Relaxed surfaces of LaB2C2 (P4/mbm)

Miller indices refer to the conventional cell with roughly a = 5.4 Å, c = 3.9 Å. A slab's termination, or an adsorbate's site, needn't be the most stable one. Unless it was free, the lattice is the bulk crystal's, which may come from another functional.

A (001) slab (12 B, 12 C and 6 La atoms), relaxed in PBEsol:
30
Lattice="5.3792 0 0 0 5.3792 0 0 0 27.3827" pbc="T T F"
La 2.69 2.69 8.124
B 1.937 0.725 9.758
C 3.546 0.883 9.773
C 0.883 1.833 9.773
B 4.654 1.937 9.758
B 0.725 3.442 9.758
C 4.497 3.546 9.773
C 1.833 4.497 9.773
B 3.442 4.654 9.758
La 0 0 11.685
La 2.69 2.69 11.773
B 1.951 0.739 13.691
C 3.558 0.868 13.691
C 0.868 1.821 13.691
B 4.641 1.951 13.691
B 0.739 3.428 13.691
C 4.511 3.558 13.691
C 1.821 4.511 13.691
B 3.428 4.641 13.691
La 0 0 15.609
La 2.69 2.69 15.698
B 1.964 0.752 17.625
C 3.572 0.856 17.61
C 0.856 1.807 17.61
B 4.627 1.964 17.625
B 0.752 3.415 17.625
C 4.523 3.572 17.61
C 1.807 4.523 17.61
B 3.415 4.627 17.625
La 0 0 19.259

A (001) slab (12 B, 12 C and 6 La atoms), relaxed in PBEsol with the first 10 atoms held:
30
Lattice="5.3792 0 0 0 5.3792 0 0 0 25.4256" pbc="T T F"
La 0 0 11.734
La 2.69 2.69 11.734
B 1.951 0.739 13.691
C 3.558 0.868 13.691
C 0.868 1.821 13.691
B 4.641 1.951 13.691
B 0.739 3.428 13.691
C 4.511 3.558 13.691
C 1.821 4.511 13.691
B 3.428 4.641 13.691
La 0 0 7.924
La 2.69 2.69 7.924
B 1.958 0.731 9.726
C 3.563 0.873 9.724
C 0.873 1.817 9.724
B 4.648 1.958 9.726
B 0.731 3.421 9.726
C 4.506 3.563 9.724
C 1.817 4.506 9.724
B 3.421 4.648 9.726
La 0 0 15.813
La 2.69 2.69 15.813
C 3.543 0.853 17.474
C 0.853 1.836 17.474
C 4.526 3.543 17.474
C 1.836 4.526 17.474
B 1.947 0.742 17.594
B 4.637 1.947 17.594
B 0.742 3.432 17.594
B 3.432 4.637 17.594

A (102) slab (24 B, 24 C and 12 La atoms), relaxed in PBEsol with the first 23 atoms held:
60
Lattice="5.3792 0 0 0 11.4484 0 0 0 26.4225" pbc="T T F"
B 0.739 5.229 11.246
C 4.511 5.351 11.201
La 2.69 10.259 11.498
C 0.868 3.719 11.795
B 4.641 3.841 11.751
C 3.558 2.824 12.121
B 1.951 2.702 12.165
La 0 7.732 12.418
C 1.821 1.191 12.715
B 3.428 1.313 12.67
C 4.511 0.296 13.041
B 0.739 0.174 13.085
La 2.69 5.204 13.338
C 0.868 10.112 13.634
B 4.641 10.234 13.59
B 1.951 9.095 14.005
C 3.558 9.217 13.96
La 0 2.677 14.257
B 3.428 7.707 14.51
C 1.821 7.585 14.554
B 0.739 6.567 14.924
C 4.511 6.689 14.88
La 2.69 0.149 15.177
La 2.73 9.071 7.983
B 4.819 2.152 8.174
C 0.83 2.397 8.336
B 1.965 1.387 8.492
C 3.539 1.572 8.575
La 0.022 6.386 8.877
B 3.437 0.009 9.014
C 1.85 11.304 9.028
B 0.729 10.298 9.321
C 4.509 10.408 9.327
La 2.631 3.797 9.695
C 0.889 8.769 9.878
B 4.66 8.898 9.864
C 3.578 7.865 10.228
B 1.966 7.749 10.283
La 0.004 1.276 10.627
B 3.421 6.356 10.795
C 1.817 6.25 10.852
B 4.645 5.182 15.445
C 0.877 5.064 15.505
B 1.967 4.045 15.883
C 3.575 4.156 15.859
La 5.37 9.13 16.066
C 1.805 2.53 16.402
B 3.408 2.627 16.407
B 0.756 1.461 16.741
C 4.524 1.624 16.719
La 2.743 6.623 16.985
C 0.846 11.391 17.192
B 4.639 0.092 17.288
C 3.534 10.503 17.516
B 1.958 10.435 17.64
La 0.016 3.853 17.721
C 1.849 8.848 18.08
B 3.427 9.029 18.129
C 4.564 8 18.328
B 0.572 8.262 18.503

A (112) slab (24 B, 24 C and 12 La atoms), relaxed in PBEsol:
60
Lattice="7.6074 0 0 0 8.5553 0 0 0 26.0816" pbc="T T F"
La 7.603 0.195 8.073
C 6.948 2.534 8.741
C 1.897 3.774 8.692
B 0.873 2.608 8.788
B 2.922 2.593 8.765
C 4.436 2.609 8.791
B 5.703 3.445 8.842
B 5.645 1.628 9.115
C 1.901 1.407 9.168
La 3.769 5.142 9.493
La 0.057 5.129 9.565
B 1.953 0.083 9.911
C 5.722 0.308 9.887
C 0.692 7.749 10.412
B 4.669 7.755 10.411
B 6.756 7.753 10.428
C 3.152 7.739 10.454
B 1.923 6.836 10.927
C 5.707 6.687 11.012
La 3.8 1.762 11.286
La 7.598 1.797 11.357
B 5.702 5.302 11.647
C 1.897 5.476 11.624
C 4.473 4.368 12.121
B 0.853 4.386 12.181
B 2.941 4.375 12.152
C 6.926 4.383 12.158
B 5.699 3.452 12.635
C 1.896 3.289 12.74
La 3.806 6.945 13.047
La 0.002 6.983 13.035
C 5.7 2.083 13.342
B 1.895 1.921 13.447
C 3.122 0.989 13.924
B 4.657 0.987 13.901
B 6.744 0.997 13.929
C 0.669 1.005 13.961
B 1.898 0.071 14.434
C 5.701 8.452 14.457
La 3.795 3.575 14.724
La 7.604 3.611 14.796
C 1.903 7.241 15.069
B 5.726 7.092 15.155
C 6.955 6.189 15.628
B 0.865 6.173 15.671
B 2.952 6.175 15.654
C 4.495 6.178 15.67
C 1.919 5.065 16.195
B 5.756 5.29 16.171
La 3.861 0.244 16.517
La 7.572 0.231 16.589
C 5.705 3.965 16.914
B 1.842 3.745 16.967
B 1.9 1.927 17.24
C 0.633 2.764 17.29
C 3.144 2.838 17.341
B 4.676 2.765 17.293
B 6.726 2.78 17.317
C 5.701 1.599 17.39
La 3.8 5.178 18.008

A (101) slab (32 B, 32 C and 16 La atoms), relaxed in PBEsol:
80
Lattice="5.3792 0 0 0 13.3052 0 0 0 28.3" pbc="T T F"
La 2.637 11.262 7.991
C 1.886 0.361 8.418
B 3.301 0.393 8.449
B 3.268 6.888 8.447
C 1.878 7.18 8.536
C 4.518 12.995 8.883
B 0.748 6.233 8.956
C 4.548 6.429 8.983
B 0.71 12.892 8.96
La 0.047 2.337 9.451
La 0.047 8.857 9.459
B 4.655 5.024 9.813
B 4.646 11.646 9.792
C 0.864 4.906 9.873
C 0.863 11.573 9.9
C 3.581 4.138 10.431
C 3.544 10.782 10.424
B 1.977 4.037 10.463
B 1.941 10.68 10.53
La 2.697 6.694 11.043
La 2.685 0.111 11.051
C 1.826 2.749 11.444
B 3.443 2.855 11.374
B 3.42 9.485 11.394
C 1.818 9.385 11.477
C 4.521 1.96 12.007
C 4.511 8.625 12.04
B 0.747 1.863 12.092
B 0.74 8.515 12.13
La 0.012 4.598 12.552
La 5.378 11.258 12.578
B 4.651 0.679 12.996
B 4.64 7.332 13.006
C 0.872 0.577 13.071
C 0.863 7.229 13.089
C 3.566 13.117 13.649
B 1.946 6.357 13.729
C 3.558 6.47 13.659
B 1.949 13.01 13.728
La 2.692 2.434 14.128
La 2.687 9.082 14.172
C 1.822 5.045 14.641
B 3.434 5.159 14.571
B 3.43 11.811 14.572
C 1.813 11.704 14.651
C 4.516 4.287 15.212
C 4.507 10.939 15.229
B 0.739 4.183 15.294
B 0.728 10.836 15.304
La 0.001 0.257 15.723
La 5.367 6.917 15.748
B 4.639 3.001 16.17
B 4.632 9.652 16.208
C 0.869 2.891 16.26
C 0.858 9.555 16.293
C 3.561 2.13 16.823
B 1.959 2.03 16.906
B 1.936 8.66 16.926
C 3.554 8.766 16.856
La 2.694 11.404 17.249
La 2.682 4.822 17.257
B 3.438 0.835 17.77
B 3.403 7.478 17.837
C 1.835 0.733 17.876
C 1.799 7.377 17.869
C 4.515 6.609 18.427
C 4.516 13.247 18.4
B 0.724 6.491 18.487
B 0.733 13.174 18.508
La 5.332 2.658 18.841
La 5.332 9.178 18.849
C 0.831 5.086 19.317
B 4.632 5.282 19.344
B 4.669 11.928 19.34
C 0.861 11.825 19.417
C 3.501 4.335 19.764
B 2.111 4.628 19.853
B 2.078 11.122 19.851
C 3.493 11.154 19.882
La 2.742 0.253 20.309
